Relaxed structures: P63/mmc CaIn2P2(0001) on P21/m TiS3(001)

5 cells of CaIn2P2(0001) on 4 of TiS3(001), with [1-100] along [010]; the film is strained by −1.1% and −2.6% in the plane and +1.2% along its normal. The learned potential PET-MAD placed the film on the substrate, for up to three pairs of terminations. DFT then relaxed up to 6 Å on each side of the interface, with the rest of the substrate held and the rest of the film rigid, and the same atoms of each slab alone.

The strained slab of P63/mmc CaIn2P2(0001) alone (15 Ca, 30 In and 30 P atoms), relaxed in r2SCAN+rVV10:
75
Lattice="-6.8057 0 0 -3.4028 -9.9758 0 0 0 38.4" pbc="T T F"
In -7.336 -7.722 7.043
In -7.226 -3.885 7.02
In -3.986 -9.762 7.662
In -4.041 -5.808 8.146
In -4.004 -1.806 8.083
P -2.691 -3.807 8.67
P -6.293 -9.722 8.811
P -2.761 -7.802 8.78
P -6.343 -1.851 8.804
P -6.353 -5.797 8.859
Ca -8.559 -9.756 10.642
Ca -5.171 -7.801 10.623
Ca -8.493 -5.804 10.647
Ca -5.19 -3.817 10.654
Ca -1.715 -1.8 10.658
P -4.017 -9.786 12.448
P -7.42 -7.791 12.448
P -4.017 -5.796 12.448
P -7.42 -3.801 12.448
P -4.017 -1.805 12.448
In -6.295 -9.787 13.655
In -2.892 -7.792 13.655
In -6.295 -5.797 13.655
In -2.892 -3.801 13.655
In -6.295 -1.806 13.655
In -6.296 -9.786 16.434
In -2.893 -7.79 16.434
In -6.296 -5.795 16.434
In -2.893 -3.8 16.434
In -6.296 -1.805 16.434
P -4.018 -9.785 17.641
P -7.421 -7.79 17.641
P -4.018 -5.795 17.641
P -7.421 -3.799 17.641
P -4.018 -1.804 17.641
Ca -8.551 -9.783 19.453
Ca -5.148 -7.788 19.453
Ca -8.551 -5.793 19.453
Ca -5.148 -3.797 19.453
Ca -1.745 -1.802 19.453
P -6.279 -9.785 21.265
P -2.876 -7.79 21.265
P -6.279 -5.794 21.265
P -2.876 -3.799 21.265
P -6.279 -1.804 21.265
In -4.001 -9.784 22.47
In -7.404 -7.789 22.47
In -4.001 -5.794 22.47
In -7.404 -3.799 22.47
In -4.001 -1.803 22.47
In -4 -9.785 25.251
In -7.403 -7.79 25.251
In -4 -5.795 25.251
In -7.403 -3.799 25.251
In -4 -1.804 25.251
P -6.278 -9.786 26.46
P -2.875 -7.79 26.46
P -6.278 -5.795 26.46
P -2.875 -3.8 26.46
P -6.278 -1.805 26.46
Ca -8.555 -9.785 28.309
Ca -5.152 -7.79 28.309
Ca -8.555 -5.795 28.309
Ca -5.152 -3.8 28.309
Ca -1.749 -1.805 28.309
P -4.024 -9.787 30.055
P -7.427 -7.792 30.055
P -4.024 -5.797 30.055
P -7.427 -3.802 30.055
P -4.024 -1.806 30.055
In -6.309 -9.788 31.334
In -2.907 -7.793 31.334
In -6.309 -5.798 31.334
In -2.907 -3.803 31.334
In -6.309 -1.807 31.334
